Relaxed point defects in Sc2Mg2O5 (Cmcm)

Each is one defect in a periodic cell, named by the atoms that it adds and removes. Nearby atoms may have rearranged, and its site needn't be the most stable one. Unless it was free, the lattice is the bulk crystal's, which may come from another functional.

One interstitial H atom (HMg28O70Sc28, charge +1), loosely relaxed in r2SCAN:
127
Lattice="0 9.9302 0 10.3419 4.9651 0 0 0 -12.7547" pbc="T T T"
O 1.465 1.377 -12.195
O 2.948 6.321 -12.161
O 7.377 11.297 -12.155
O 10.335 11.292 -12.166
O 5.908 6.323 -12.141
O 8.864 6.329 -12.146
O 4.417 11.286 -12.136
Mg 10.31 7.611 -11.448
Mg 2.951 2.595 -11.339
Mg 1.468 7.524 -11.347
Mg 4.426 7.555 -11.315
Mg 7.378 7.563 -11.312
Mg 5.906 12.528 -11.317
Mg 8.861 12.513 -11.323
O 1.464 4.015 -10.888
O 4.428 4.026 -10.881
O 7.406 4.031 -10.869
O 2.939 8.971 -10.881
O 5.893 8.998 -10.876
O 8.857 8.998 -10.89
O 10.339 13.97 -10.874
O 2.837 1.542 -9.571
O 0.15 1.713 -9.569
H 1.083 2.048 -9.57
Sc 8.818 5.02 -9.571
Sc 2.942 5.077 -9.571
Sc 5.879 5.088 -9.57
O 1.466 6.527 -9.571
O 4.425 6.524 -9.571
O 7.432 6.51 -9.572
Sc 1.52 9.836 -9.568
Sc 7.383 10.049 -9.571
Sc 10.328 10.033 -9.568
Sc 4.445 10.061 -9.571
O 5.89 11.497 -9.571
O 8.859 11.49 -9.571
O 1.466 4.017 -8.251
O 4.426 4.025 -8.26
O 7.405 4.031 -8.273
O 2.938 8.971 -8.258
O 5.892 8.997 -8.265
O 8.852 8.997 -8.252
O 10.338 13.97 -8.266
Mg 2.95 2.594 -7.803
Mg 1.467 7.525 -7.793
Mg 4.424 7.556 -7.827
Mg 7.377 7.561 -7.831
Mg 5.905 12.528 -7.826
Mg 8.861 12.512 -7.819
Mg 10.309 7.612 -7.698
O 2.946 6.323 -6.976
O 5.907 6.326 -6.999
O 8.864 6.331 -6.993
O 4.417 11.288 -7.004
O 7.376 11.297 -6.985
O 10.335 11.296 -6.972
O 1.463 1.377 -6.945
Sc 1.472 4.963 -6.367
Sc 4.431 4.965 -6.384
Sc 7.381 4.968 -6.381
Sc 10.335 4.964 -6.37
Sc 2.945 9.932 -6.371
Sc 5.894 9.929 -6.385
Sc 8.847 9.941 -6.373
O 2.95 3.594 -5.787
O 5.906 3.592 -5.802
O 1.468 8.556 -5.791
O 4.42 8.557 -5.793
O 7.375 8.561 -5.791
O 10.327 8.56 -5.782
O 8.856 13.525 -5.794
Mg 1.472 2.365 -4.923
Mg 4.427 2.374 -4.927
Mg 2.95 7.334 -4.928
Mg 5.9 7.34 -4.931
Mg 8.848 7.34 -4.917
Mg 7.376 12.305 -4.931
Mg 10.332 12.301 -4.927
O 1.468 5.901 -4.507
O 4.427 5.901 -4.511
O 7.38 5.903 -4.514
O 10.327 5.899 -4.506
O 2.95 10.864 -4.508
O 5.897 10.868 -4.514
O 8.853 10.871 -4.508
O 1.469 3.409 -3.193
O 4.428 3.415 -3.194
Sc 2.948 4.853 -3.193
Sc 5.903 4.861 -3.195
Sc 8.858 4.851 -3.194
O 2.947 8.374 -3.192
O 5.903 8.378 -3.194
O 8.851 8.382 -3.193
Sc 1.47 9.814 -3.194
Sc 4.425 9.82 -3.194
Sc 7.376 9.827 -3.196
Sc 10.334 9.818 -3.194
O 7.376 13.344 -3.194
O 10.334 13.339 -3.192
O 1.469 5.899 -1.879
O 4.43 5.899 -1.876
O 7.381 5.902 -1.873
O 10.329 5.897 -1.88
O 2.951 10.861 -1.878
O 5.899 10.868 -1.875
O 8.854 10.87 -1.88
Mg 1.473 2.363 -1.464
Mg 4.428 2.373 -1.461
Mg 2.951 7.332 -1.459
Mg 5.901 7.339 -1.457
Mg 8.85 7.338 -1.47
Mg 7.378 12.305 -1.457
Mg 10.333 12.299 -1.459
O 2.951 3.591 -0.6
O 5.907 3.591 -0.586
O 1.469 8.554 -0.596
O 4.422 8.556 -0.592
O 7.376 8.558 -0.596
O 10.328 8.56 -0.606
O 8.859 13.524 -0.594
Sc 1.476 4.963 -0.02
Sc 4.429 4.963 -0.005
Sc 7.384 4.965 -0.008
Sc 10.336 4.963 -0.016
Sc 2.945 9.929 -0.015
Sc 5.897 9.928 -0.003
Sc 8.845 9.941 -0.016

One interstitial H atom (HMg28O70Sc28, atomic moments summing to 0.8 μB), loosely relaxed in r2SCAN:
127
Lattice="0 9.9302 0 10.3419 4.9651 0 0 0 -12.7547" pbc="T T T"
O 1.463 1.389 -12.203
O 2.949 6.328 -12.167
O 8.866 6.34 -12.154
O 7.375 11.301 -12.16
O 10.334 11.299 -12.174
O 5.909 6.333 -12.149
O 4.416 11.292 -12.144
Mg 10.31 7.617 -11.447
Mg 2.951 2.597 -11.339
Mg 1.468 7.526 -11.345
Mg 4.428 7.556 -11.312
Mg 7.379 7.563 -11.311
Mg 5.902 12.527 -11.313
Mg 8.859 12.514 -11.319
O 1.465 4.018 -10.897
O 4.424 4.024 -10.887
O 7.398 4.022 -10.882
O 2.942 8.963 -10.894
O 5.897 8.995 -10.882
O 8.856 8.999 -10.897
O 10.338 13.955 -10.891
O 2.833 1.563 -9.57
O 0.148 1.731 -9.571
H 1.088 2.048 -9.571
Sc 8.831 5.018 -9.571
Sc 2.954 5.074 -9.571
Sc 5.91 5.08 -9.572
O 1.467 6.528 -9.571
O 4.431 6.525 -9.571
O 7.432 6.53 -9.57
Sc 1.51 9.838 -9.571
Sc 4.421 10.048 -9.573
Sc 7.373 10.045 -9.571
Sc 10.328 10.029 -9.571
O 5.885 11.498 -9.571
O 8.859 11.489 -9.571
O 4.425 4.025 -8.255
O 7.398 4.023 -8.258
O 5.896 8.996 -8.259
O 10.338 13.957 -8.25
O 1.464 4.019 -8.244
O 2.942 8.965 -8.247
O 8.855 8.999 -8.245
Mg 2.95 2.598 -7.802
Mg 1.468 7.527 -7.797
Mg 4.428 7.556 -7.831
Mg 7.378 7.564 -7.83
Mg 5.902 12.527 -7.829
Mg 8.859 12.515 -7.823
Mg 10.31 7.616 -7.696
O 2.949 6.332 -6.974
O 5.907 6.333 -6.99
O 8.866 6.341 -6.986
O 4.416 11.292 -6.996
O 7.374 11.303 -6.981
O 10.335 11.298 -6.967
O 1.462 1.389 -6.938
Sc 1.481 4.966 -6.369
Sc 4.427 4.965 -6.385
Sc 7.385 4.966 -6.384
Sc 10.335 4.961 -6.374
Sc 2.939 9.929 -6.375
Sc 5.898 9.929 -6.387
Sc 8.842 9.943 -6.374
O 2.95 3.59 -5.777
O 5.904 3.59 -5.794
O 1.468 8.551 -5.78
O 4.422 8.558 -5.786
O 7.375 8.557 -5.783
O 10.327 8.562 -5.774
O 8.856 13.52 -5.783
Mg 1.472 2.364 -4.926
Mg 4.427 2.373 -4.93
Mg 2.951 7.334 -4.932
Mg 5.9 7.339 -4.934
Mg 8.849 7.338 -4.921
Mg 7.375 12.305 -4.935
Mg 10.332 12.299 -4.931
O 1.469 5.9 -4.503
O 4.428 5.9 -4.509
O 7.379 5.902 -4.51
O 10.328 5.898 -4.502
O 2.95 10.862 -4.505
O 5.897 10.867 -4.51
O 8.852 10.87 -4.504
O 1.469 3.405 -3.193
O 4.428 3.408 -3.193
Sc 8.857 4.849 -3.194
Sc 2.95 4.851 -3.195
Sc 5.902 4.86 -3.194
O 2.948 8.369 -3.193
O 5.903 8.372 -3.193
O 8.852 8.377 -3.193
Sc 1.47 9.81 -3.194
Sc 4.425 9.818 -3.194
Sc 7.375 9.825 -3.195
Sc 10.334 9.818 -3.193
O 7.375 13.339 -3.194
O 10.333 13.334 -3.193
O 1.471 5.899 -1.883
O 4.429 5.9 -1.878
O 7.38 5.901 -1.877
O 10.329 5.897 -1.884
O 2.951 10.86 -1.882
O 5.898 10.866 -1.877
O 8.853 10.869 -1.883
Mg 1.473 2.363 -1.46
Mg 4.427 2.372 -1.457
Mg 2.952 7.333 -1.455
Mg 5.901 7.337 -1.452
Mg 8.849 7.336 -1.466
Mg 7.376 12.304 -1.453
Mg 10.332 12.298 -1.455
O 2.951 3.591 -0.609
O 5.905 3.587 -0.593
O 1.469 8.55 -0.606
O 4.423 8.555 -0.601
O 7.376 8.557 -0.604
O 10.327 8.559 -0.614
O 8.856 13.519 -0.604
Sc 1.476 4.966 -0.018
Sc 4.434 4.964 -0.002
Sc 7.384 4.966 -0.002
Sc 2.941 9.928 -0.01
Sc 5.896 9.928 0
Sc 8.846 9.943 -0.014
Sc 10.336 14.891 -0.012

One interstitial H atom (HMg60O150Sc60, charge -1), relaxed in r2SCAN:
271
Lattice="0 0 12.7547 -14.7742 0 0 -7.3871 -14.8953 0" pbc="T T T"
Sc -13.297 -4.945 0
Sc -22.098 -14.847 0.109
Sc -19.271 -14.847 0.109
O -20.684 -13.18 0.341
O -17.737 -13.485 0.588
O -14.776 -13.506 0.583
O -11.818 -13.506 0.583
O -8.857 -13.485 0.588
O -16.245 -8.539 0.59
O -13.297 -8.548 0.594
O -10.349 -8.539 0.59
O -7.389 -8.531 0.578
O -4.431 -8.531 0.578
O -14.778 -3.598 0.603
O -11.817 -3.598 0.603
O -8.856 -3.588 0.591
O -5.91 -3.583 0.59
O -2.964 -3.589 0.591
H -13.297 -0.016 1.331
Mg -19.223 -12.264 1.438
Mg -16.259 -12.294 1.443
Mg -13.297 -12.294 1.439
Mg -10.336 -12.293 1.444
Mg -7.371 -12.263 1.438
Mg -17.73 -7.325 1.439
Mg -14.774 -7.327 1.445
Mg -11.82 -7.326 1.445
Mg -8.865 -7.324 1.439
Mg -5.91 -7.326 1.438
Mg -7.373 -2.356 1.443
Mg -4.447 -2.356 1.443
Mg -10.288 -2.388 1.456
Mg -1.533 -2.388 1.456
Mg -13.298 -2.35 1.452
O -14.777 -10.853 1.867
O -11.817 -10.853 1.867
O -17.741 -10.845 1.852
O -8.853 -10.845 1.853
O -5.91 -10.808 1.856
O -16.254 -5.896 1.869
O -13.297 -5.896 1.872
O -10.34 -5.896 1.869
O -7.385 -5.893 1.866
O -4.435 -5.893 1.866
O -14.97 -1.036 1.948
O -11.625 -1.036 1.948
O -8.807 -0.924 1.868
O -5.91 -0.923 1.865
O -3.013 -0.924 1.868
Sc -20.684 -14.841 3.191
Sc -17.728 -14.805 3.198
Sc -14.776 -14.774 3.176
Sc -11.818 -14.774 3.175
Sc -8.866 -14.805 3.198
O -19.222 -13.356 3.153
O -7.373 -13.357 3.152
O -16.25 -13.332 3.182
O -13.297 -13.327 3.18
O -10.344 -13.332 3.182
Sc -19.21 -9.8 3.182
Sc -16.254 -9.811 3.179
Sc -13.298 -9.813 3.183
Sc -10.341 -9.811 3.179
Sc -7.385 -9.8 3.182
O -17.728 -8.362 3.182
O -14.775 -8.368 3.185
O -11.82 -8.368 3.185
O -8.867 -8.362 3.183
O -5.91 -8.353 3.187
Sc -8.86 -4.862 3.192
Sc -5.91 -4.851 3.185
Sc -2.961 -4.862 3.192
Sc -14.777 -4.843 3.185
Sc -11.818 -4.843 3.185
O -16.271 -3.43 3.202
O -13.298 -3.397 3.194
O -10.323 -3.43 3.202
O -7.385 -3.409 3.184
O -4.436 -3.41 3.184
O -17.729 -10.862 4.489
O -14.774 -10.859 4.497
O -11.82 -10.859 4.497
O -8.865 -10.862 4.489
O -5.91 -10.863 4.488
O -16.252 -5.905 4.505
O -13.298 -5.896 4.501
O -10.343 -5.905 4.505
O -7.387 -5.9 4.505
O -4.433 -5.9 4.505
O -14.775 -0.946 4.533
O -11.818 -0.946 4.533
O -8.863 -0.939 4.505
O -5.91 -0.932 4.498
O -2.957 -0.939 4.505
Mg -19.21 -12.31 4.898
Mg -16.252 -12.299 4.917
Mg -13.297 -12.297 4.92
Mg -10.342 -12.299 4.917
Mg -7.384 -12.31 4.898
Mg -17.729 -7.335 4.93
Mg -14.775 -7.332 4.925
Mg -11.82 -7.332 4.925
Mg -8.866 -7.335 4.93
Mg -5.91 -7.331 4.931
Mg -13.297 -2.371 4.949
Mg -10.343 -2.371 4.93
Mg -7.388 -2.365 4.921
Mg -4.433 -2.365 4.921
Mg -1.477 -2.371 4.93
O -20.684 -13.522 5.783
O -17.731 -13.526 5.768
O -14.775 -13.521 5.774
O -11.819 -13.521 5.774
O -8.863 -13.527 5.768
O -16.253 -8.561 5.774
O -13.297 -8.557 5.774
O -10.342 -8.561 5.774
O -7.387 -8.562 5.771
O -4.433 -8.563 5.771
O -14.775 -3.6 5.782
O -11.819 -3.6 5.782
O -8.863 -3.595 5.782
O -5.91 -3.593 5.777
O -2.957 -3.595 5.782
Sc -19.209 -14.891 6.385
Sc -16.253 -14.889 6.376
Sc -13.297 -14.887 6.37
Sc -10.341 -14.889 6.376
Sc -7.386 -14.891 6.385
Sc -17.732 -9.932 6.372
Sc -14.775 -9.925 6.371
Sc -11.819 -9.925 6.371
Sc -8.862 -9.932 6.371
Sc -5.91 -9.934 6.377
Sc -16.252 -4.961 6.376
Sc -13.297 -4.964 6.378
Sc -10.342 -4.961 6.376
Sc -7.388 -4.958 6.378
Sc -4.432 -4.958 6.378
O -19.205 -11.298 6.954
O -16.25 -11.294 6.962
O -13.297 -11.291 6.966
O -10.344 -11.294 6.962
O -7.39 -11.298 6.954
O -17.731 -6.329 6.969
O -14.775 -6.331 6.969
O -11.819 -6.331 6.969
O -8.863 -6.329 6.969
O -5.91 -6.328 6.97
O -13.297 -1.369 6.976
O -10.34 -1.364 6.973
O -7.387 -1.36 6.968
O -4.433 -1.36 6.968
O -1.48 -1.364 6.973
Mg -20.685 -12.527 7.808
Mg -17.731 -12.521 7.819
Mg -14.775 -12.517 7.822
Mg -11.819 -12.517 7.822
Mg -8.864 -12.521 7.819
Mg -16.254 -7.55 7.826
Mg -10.34 -7.55 7.825
Mg -7.385 -7.556 7.826
Mg -4.435 -7.556 7.827
Mg -13.297 -7.549 7.827
Mg -14.775 -2.583 7.83
Mg -11.819 -2.583 7.831
Mg -8.865 -2.58 7.827
Mg -5.91 -2.579 7.823
Mg -2.955 -2.58 7.827
O -16.251 -13.949 8.245
O -13.297 -13.947 8.243
O -10.344 -13.949 8.245
O -17.73 -8.988 8.244
O -14.774 -8.983 8.245
O -11.819 -8.983 8.245
O -8.864 -8.988 8.243
O -5.91 -8.988 8.244
O -16.253 -4.018 8.249
O -13.297 -4.021 8.25
O -10.341 -4.019 8.249
O -7.386 -4.015 8.247
O -4.433 -4.015 8.247
O -19.206 -13.951 8.253
O -7.389 -13.951 8.253
O -17.718 -11.475 9.549
O -8.876 -11.475 9.549
O -5.91 -11.47 9.526
O -14.771 -11.471 9.559
O -11.822 -11.471 9.559
Sc -19.202 -10.04 9.595
Sc -16.251 -10.029 9.563
Sc -13.297 -10.029 9.566
Sc -10.342 -10.029 9.563
Sc -7.392 -10.039 9.594
O -16.248 -6.499 9.559
O -13.297 -6.503 9.562
O -10.346 -6.499 9.559
O -7.39 -6.499 9.557
O -4.43 -6.499 9.557
Sc -14.771 -5.052 9.575
Sc -11.822 -5.052 9.575
Sc -8.868 -5.056 9.568
Sc -5.91 -5.058 9.566
Sc -2.952 -5.056 9.568
O -14.775 -1.551 9.563
O -11.819 -1.55 9.563
O -8.864 -1.541 9.564
O -5.91 -1.538 9.557
O -2.956 -1.541 9.564
Sc -13.297 -0.102 9.605
Sc -10.356 -0.098 9.592
Sc -7.392 -0.095 9.568
Sc -4.428 -0.095 9.568
Sc -1.464 -0.098 9.591
O -19.193 -13.969 10.886
O -7.403 -13.969 10.886
O -16.246 -13.939 10.878
O -13.298 -13.939 10.873
O -10.349 -13.939 10.878
O -14.768 -8.975 10.875
O -11.826 -8.975 10.876
O -17.706 -8.95 10.864
O -8.888 -8.95 10.864
O -5.91 -8.941 10.86
O -16.252 -4.009 10.883
O -13.297 -4.013 10.884
O -10.342 -4.009 10.883
O -7.388 -4.009 10.877
O -4.432 -4.009 10.877
Mg -20.685 -12.487 11.254
Mg -17.739 -12.512 11.302
Mg -14.777 -12.51 11.304
Mg -11.817 -12.51 11.304
Mg -8.856 -12.512 11.302
Mg -16.244 -7.536 11.296
Mg -13.297 -7.541 11.302
Mg -10.351 -7.536 11.296
Mg -7.392 -7.532 11.295
Mg -4.428 -7.532 11.295
Mg -14.778 -2.553 11.323
Mg -11.817 -2.553 11.323
Mg -8.87 -2.567 11.306
Mg -5.91 -2.569 11.298
Mg -2.95 -2.567 11.306
O -19.178 -11.173 12.02
O -7.416 -11.174 12.022
O -16.248 -11.272 12.144
O -13.297 -11.277 12.149
O -10.346 -11.272 12.144
O -17.728 -6.31 12.147
O -8.867 -6.31 12.147
O -5.91 -6.306 12.143
O -13.297 -1.367 12.145
O -7.389 -1.347 12.145
O -4.432 -1.347 12.145
O -14.773 -6.316 12.15
O -11.821 -6.316 12.15
O -10.348 -1.339 12.16
O -1.472 -1.34 12.16
Sc -13.297 -14.876 12.748
Sc -17.726 -9.899 12.73
Sc -14.775 -9.916 12.747
Sc -11.819 -9.916 12.747
Sc -8.868 -9.898 12.73
Sc -5.91 -9.906 12.714
Sc -7.387 -4.949 12.748
Sc -4.433 -4.949 12.748
Sc -16.279 -14.882 12.751
Sc -10.316 -14.882 12.751
Sc -16.249 -4.951 12.75
Sc -10.345 -4.951 12.75
